Relaxed structures: I-4 ZnGa2Te4(100) on F-43m InP(100)

1 cell of ZnGa2Te4(100) on 4 of InP(100), with [010] along [001]; the film is strained by −0.4% and −1.5% in the plane and +1.0% along its normal. The learned potential PET-MAD placed the film on the substrate, for up to three pairs of terminations. DFT then relaxed up to 6 Å on each side of the interface, with the rest of the substrate held and the rest of the film rigid, and the same atoms of each slab alone.

The interface (16 Ga, 32 In, 32 P, 32 Te and 8 Zn atoms), relaxed in r2SCAN+rVV10:
120
Lattice="4.162 4.162 0 -8.3241 8.3241 0 0 0 64" pbc="T T F"
P 0.004 6.188 7.735
P -4.158 10.35 7.735
In -1.606 6.25 9.557
In 1.603 6.253 9.567
In -5.768 10.412 9.557
In -2.56 10.415 9.567
P -2.086 4.17 10.969
P 2.081 4.167 10.965
P -6.248 8.332 10.969
P -2.081 8.329 10.965
In -0.003 0.025 12.464
In -0.002 4.137 12.46
In -4.165 4.187 12.464
In -4.164 8.3 12.46
P 0 2.081 13.928
P -4.162 6.243 13.928
P 0 6.243 13.928
P -4.162 10.405 13.928
In -2.081 2.081 15.4
In 2.081 2.081 15.4
In -6.243 6.243 15.4
In -2.081 6.243 15.4
P -2.081 4.162 16.871
P 2.081 4.162 16.871
P -6.243 8.324 16.871
P -2.081 8.324 16.871
In 0 0 18.343
In -4.162 4.162 18.343
In 0 4.162 18.343
In -4.162 8.324 18.343
P 0 2.081 19.814
P -4.162 6.243 19.814
P 0 6.243 19.814
P -4.162 10.405 19.814
In -2.081 2.081 21.286
In 2.081 2.081 21.286
In -6.243 6.243 21.286
In -2.081 6.243 21.286
P -2.081 4.162 22.757
P 2.081 4.162 22.757
P -6.243 8.324 22.757
P -2.081 8.324 22.757
In 0 0 24.229
In -4.162 4.162 24.229
In 0 4.162 24.229
In -4.162 8.324 24.229
P 0 2.081 25.7
P -4.162 6.243 25.7
P 0 6.243 25.7
P -4.162 10.405 25.7
In -2.066 2.093 27.156
In -2.121 6.209 27.16
In -6.237 6.277 27.169
In -6.219 10.407 27.205
P -2.027 8.336 28.569
P -2.123 4.143 28.665
P 2.088 4.186 28.656
P -6.245 8.326 28.766
In -0.022 7.358 29.919
In -0.051 0.521 30.126
In -4.055 8.216 30.084
In -0.027 4.476 30.152
P -2.957 6.397 31.469
P -0.45 2.468 31.731
Te -4.569 10.586 31.801
Te -4.825 4.972 32.246
Ga 1.353 2.307 33.148
Ga -2.579 10.479 33.513
Zn -2.516 6.658 33.688
Te 1.675 4.481 34.691
Te -2.409 4.248 34.796
Te -6.5 8.586 34.804
Te -2.746 8.591 35.352
Zn 3.777 4.362 36.348
Ga -0.337 4.361 36.398
Ga -0.33 8.526 36.418
Te -4.528 6.583 37.816
Te -4.543 10.46 37.83
Te -0.51 2.291 38.02
Te -0.229 6.45 37.998
Ga 1.708 2.287 39.426
Zn -2.447 6.447 39.43
Ga -2.45 10.605 39.42
Te -2.462 4.217 40.85
Te 1.715 4.502 40.836
Te -6.472 8.531 41.018
Te -2.591 8.534 41.039
Ga -0.369 4.362 42.44
Ga -0.373 8.53 42.446
Zn 3.796 4.366 42.45
Te -4.528 6.583 43.856
Te -4.543 10.46 43.87
Te -0.229 6.45 44.038
Te -0.51 2.291 44.059
Ga 1.708 2.287 45.466
Zn -2.447 6.447 45.47
Ga -2.45 10.605 45.459
Te -2.462 4.217 46.889
Te 1.715 4.502 46.876
Te -6.472 8.531 47.058
Te -2.591 8.534 47.079
Ga -0.369 4.362 48.479
Zn 3.796 4.366 48.49
Ga -0.373 8.53 48.486
Te -4.528 6.583 49.896
Te -4.543 10.46 49.909
Te -0.51 2.291 50.099
Te -0.229 6.45 50.078
Ga 1.72 2.291 51.511
Zn -2.467 6.468 51.508
Ga -2.452 10.621 51.492
Te -2.325 4.234 52.897
Te 1.593 4.514 52.889
Te -6.464 8.524 53.121
Te -2.619 8.565 53.159
Zn -0.427 0.799 54.244
Ga -0.322 7.959 54.171
Ga -0.336 4.29 54.755
Te -0.488 6.465 56.181
Te -0.248 2.258 56.274

The strained slab of I-4 ZnGa2Te4(100) alone (16 Ga, 32 Te and 8 Zn atoms), relaxed in r2SCAN+rVV10:
56
Lattice="4.162 4.162 0 -8.3241 8.3241 0 0 0 38.4" pbc="T T F"
Te -4.489 6.297 6.883
Te -4.539 10.747 6.981
Ga -2.358 10.585 8.39
Zn -3.024 6.537 8.904
Ga -6.026 10.553 8.985
Te -2.432 4.232 10.026
Te 1.683 4.536 9.99
Te -6.479 8.409 10.254
Te -2.584 8.667 10.271
Ga -0.362 8.527 11.637
Ga -0.372 4.377 11.652
Zn 3.779 4.399 11.652
Te -4.516 6.595 13.057
Te -4.53 10.473 13.071
Te -0.216 6.463 13.239
Te -0.498 2.303 13.26
Ga 1.721 2.299 14.667
Zn -2.434 6.459 14.671
Ga -2.437 10.617 14.661
Te -2.449 4.229 16.091
Te 1.727 4.514 16.077
Te -6.459 8.543 16.259
Te -2.579 8.546 16.28
Ga -0.356 4.374 17.68
Zn 3.809 4.378 17.691
Ga -0.361 8.542 17.687
Te -4.516 6.595 19.097
Te -4.53 10.473 19.111
Te -0.498 2.303 19.3
Te -0.216 6.463 19.279
Ga 1.721 2.299 20.707
Zn -2.434 6.459 20.711
Ga -2.437 10.617 20.7
Te -2.449 4.229 22.131
Te 1.727 4.514 22.117
Te -6.459 8.543 22.299
Te -2.579 8.546 22.32
Ga -0.356 4.374 23.72
Zn 3.809 4.378 23.731
Ga -0.361 8.542 23.727
Te -4.516 6.595 25.137
Te -4.53 10.473 25.15
Te -0.498 2.303 25.34
Te -0.216 6.463 25.319
Zn -2.454 6.48 26.749
Ga -2.439 10.633 26.733
Ga 1.733 2.303 26.752
Te -2.312 4.247 28.137
Te 1.606 4.526 28.131
Te -6.451 8.536 28.362
Te -2.606 8.577 28.4
Ga -0.31 7.972 29.412
Zn -0.414 0.811 29.485
Ga -0.323 4.302 29.995
Te -0.475 6.477 31.422
Te -0.235 2.27 31.515

The interface (16 Ga, 32 In, 32 P, 32 Te and 8 Zn atoms), relaxed in r2SCAN+rVV10:
120
Lattice="4.162 4.162 0 -8.3241 8.3241 0 0 0 61.44" pbc="T T F"
In -0.001 0.005 6.675
In -4.163 4.167 6.675
P 0.001 2.387 6.882
P 0.001 5.946 6.88
P -4.161 6.549 6.882
P -4.161 10.108 6.88
In -2.08 6.242 8.435
In 2.078 6.243 8.436
In -6.242 10.404 8.435
In -2.084 10.405 8.436
P -2.088 4.161 9.923
P 2.088 4.16 9.924
P -6.25 8.323 9.923
P -2.074 8.322 9.924
In 0 0 11.387
In -4.162 4.162 11.387
In 0 4.162 11.387
In -4.162 8.324 11.387
P 0 2.081 12.858
P -4.162 6.243 12.858
P 0 6.243 12.858
P -4.162 10.405 12.858
In -2.081 2.081 14.33
In 2.081 2.081 14.33
In -6.243 6.243 14.33
In -2.081 6.243 14.33
P -2.081 4.162 15.801
P 2.081 4.162 15.801
P -6.243 8.324 15.801
P -2.081 8.324 15.801
In 0 0 17.273
In -4.162 4.162 17.273
In 0 4.162 17.273
In -4.162 8.324 17.273
P 0 2.081 18.744
P -4.162 6.243 18.744
P 0 6.243 18.744
P -4.162 10.405 18.744
In -2.081 2.081 20.216
In 2.081 2.081 20.216
In -6.243 6.243 20.216
In -2.081 6.243 20.216
P -2.081 4.162 21.687
P 2.081 4.162 21.687
P -6.243 8.324 21.687
P -2.081 8.324 21.687
In 0 0 23.159
In -4.162 4.162 23.159
In 0 4.162 23.159
In -4.162 8.324 23.159
P -0.019 2.086 24.619
P -4.137 6.247 24.636
P 0.016 6.236 24.639
P -4.183 10.396 24.633
In 2.038 2.124 26.116
In -6.241 6.247 26.077
In -2.048 6.2 26.136
In 2.091 6.22 26.151
P -2.31 4.139 27.681
P 2.38 4.151 27.65
P -6.54 8.315 27.656
P -1.791 8.331 27.662
In -4.167 8.334 27.88
In 0.046 4.141 28.409
Te 0.105 6.812 30.111
Te 0.128 1.738 30.206
Ga -1.962 2.179 31.654
Ga -1.425 6.256 32.111
Zn 1.642 2.267 32.169
Te -2.032 8.557 33.209
Te -6.137 8.266 33.261
Te -1.861 4.147 33.489
Te 2.009 4.399 33.512
Zn -4.111 4.271 34.872
Ga -8.234 8.401 34.866
Ga -4.069 8.407 34.882
Te 0.088 2.306 36.286
Te 0.074 6.184 36.3
Te -4.218 6.338 36.489
Te -3.936 10.498 36.468
Ga -1.995 2.166 37.889
Zn 2.17 2.17 37.9
Ga -2 6.334 37.896
Te -6.169 8.265 39.32
Te -1.993 8.549 39.306
Te -1.855 4.255 39.488
Te 2.025 4.257 39.509
Ga 0.081 0.091 40.916
Zn -4.074 4.251 40.92
Ga -4.076 8.409 40.909
Te 0.088 2.306 42.326
Te 0.074 6.184 42.34
Te -4.218 6.338 42.529
Te -3.936 10.498 42.508
Ga -1.995 2.166 43.929
Zn 2.17 2.17 43.94
Ga -2 6.334 43.936
Te -1.993 8.549 45.346
Te -6.169 8.265 45.359
Te -1.855 4.255 45.528
Te 2.025 4.257 45.549
Ga -4.076 8.409 46.949
Ga 0.081 0.091 46.956
Zn -4.074 4.251 46.96
Te 0.088 2.306 48.366
Te 0.074 6.184 48.379
Te -3.936 10.498 48.547
Te -4.218 6.338 48.569
Ga -1.997 2.182 49.962
Zn 2.15 2.191 49.978
Ga -1.987 6.338 49.98
Te -6.032 8.282 51.366
Te -2.114 8.561 51.359
Te -1.847 4.247 51.591
Te 1.998 4.288 51.629
Ga -4.03 12.007 52.641
Zn -4.134 4.846 52.714
Ga -4.043 8.337 53.224
Te -3.955 6.305 54.744
Te -4.195 10.512 54.651
